Relaxed surfaces of GaSiSeAs (R3m)

Miller indices refer to the conventional cell with roughly a = 3.7 Å, c = 23.5 Å. A slab's termination, or an adsorbate's site, needn't be the most stable one. Unless it was free, the lattice is the bulk crystal's, which may come from another functional.

A (0001) slab (2 As, 2 Ga, 2 Se and 2 Si atoms), relaxed in r2SCAN+rVV10 with the first 4 atoms held:
8
Lattice="3.7034 0 0 -1.8517 3.2073 0 0 0 26.5583" pbc="T T F"
Ga 1.852 1.069 10.436
Se 0 0 11.61
As 0 2.138 14.948
Si 0 0 16.02
As 0 0 6.972
Si 1.852 1.069 8.04
Ga 0 0 18.414
Se 0 2.138 19.589

A (11-20) slab (7 As, 7 Ga, 7 Se and 7 Si atoms), relaxed in r2SCAN+rVV10:
28
Lattice="6.4145 0 0 2.1382 7.9782 0 0 0 25.0503" pbc="T T F"
Se 2.168 2.38 6.71
As 4.274 5.524 7.012
Ga 0.407 1.121 7.476
Si 2.491 6.728 7.601
Ga 3.122 1.28 8.633
Si 5.214 6.834 8.739
Se 5.271 2.44 8.756
As 7.317 5.642 8.897
Se 2.098 2.387 10.627
Ga 6.346 1.257 10.661
As 4.228 5.803 10.668
Si 2.073 6.822 10.663
Ga 3.146 1.257 12.525
Se 5.295 2.433 12.525
As 7.417 5.754 12.525
Si 5.287 6.841 12.525
Ga 6.346 1.257 14.389
Se 2.098 2.387 14.423
As 4.228 5.803 14.383
Si 2.073 6.822 14.387
As 7.317 5.642 16.153
Se 5.271 2.44 16.294
Si 5.214 6.834 16.312
Ga 3.122 1.28 16.417
Si 2.491 6.728 17.449
Ga 0.407 1.121 17.575
As 4.274 5.524 18.038
Se 2.168 2.38 18.341

A (1 0 -1 10) slab (7 As, 7 Ga, 7 Se and 7 Si atoms), relaxed in r2SCAN+rVV10 with the first 12 atoms held:
28
Lattice="3.7034 0 0 0 13.3396 0 0 0 29.168" pbc="T T F"
As 1.852 10.761 12.607
Se 1.852 5.338 12.725
Ga 0 3.779 13.026
Si 1.852 13.116 13.027
As 0 13.332 14.525
Se 0 7.908 14.643
Si 0 2.346 14.945
Ga 1.852 6.349 14.944
As 1.852 2.562 16.443
Se 1.852 10.478 16.561
Si 1.852 4.917 16.864
Ga 0 8.92 16.862
Se 0 10.622 7.08
Ga 1.852 9.315 8.061
Se 1.852 0.119 8.883
Ga 0 11.885 9.22
Si 1.852 7.431 9.454
Se 0 2.762 10.804
As 0 8.108 10.865
Ga 1.852 1.187 11.086
Si 0 10.445 11.142
As 0 5.096 18.357
Si 0 7.43 18.817
Ga 1.852 11.257 18.808
Se 0 12.621 19.725
As 1.852 7.451 20.368
Si 1.852 9.785 20.613
As 0 10.95 21.631

A (0 1 -1 11) slab (7 As, 7 Ga, 7 Se and 7 Si atoms), relaxed in r2SCAN+rVV10 with the first 12 atoms held:
28
Lattice="3.7034 0 0 1.8517 14.2108 0 0 0 28.5835" pbc="T T F"
As 3.703 13.937 12.372
Se 1.852 7.64 12.61
Si 3.703 1.213 12.658
Ga 1.852 5.211 12.839
As 1.852 11.283 14.172
Se 3.703 4.986 14.411
Si 3.703 12.769 14.459
Ga 3.703 2.557 14.64
As 3.703 8.629 15.973
Se 1.852 2.331 16.212
Si 1.852 10.115 16.259
Ga 3.703 14.114 16.441
As 3.703 7.553 6.889
Si 1.852 9.045 7.076
As 1.852 5.006 8.794
Si 3.703 6.499 9.019
Ga 1.852 9.815 9.267
As 3.703 2.373 10.58
Se 3.703 10.377 10.739
Si 1.852 3.853 10.869
Ga 3.703 7.859 11.023
Si 3.703 7.33 17.932
Se 1.852 13.831 18.015
As 1.852 5.97 18.284
Ga 1.852 11.383 18.288
Se 3.703 11.004 19.797
Ga 3.703 8.535 20.191
Se 1.852 7.995 21.522
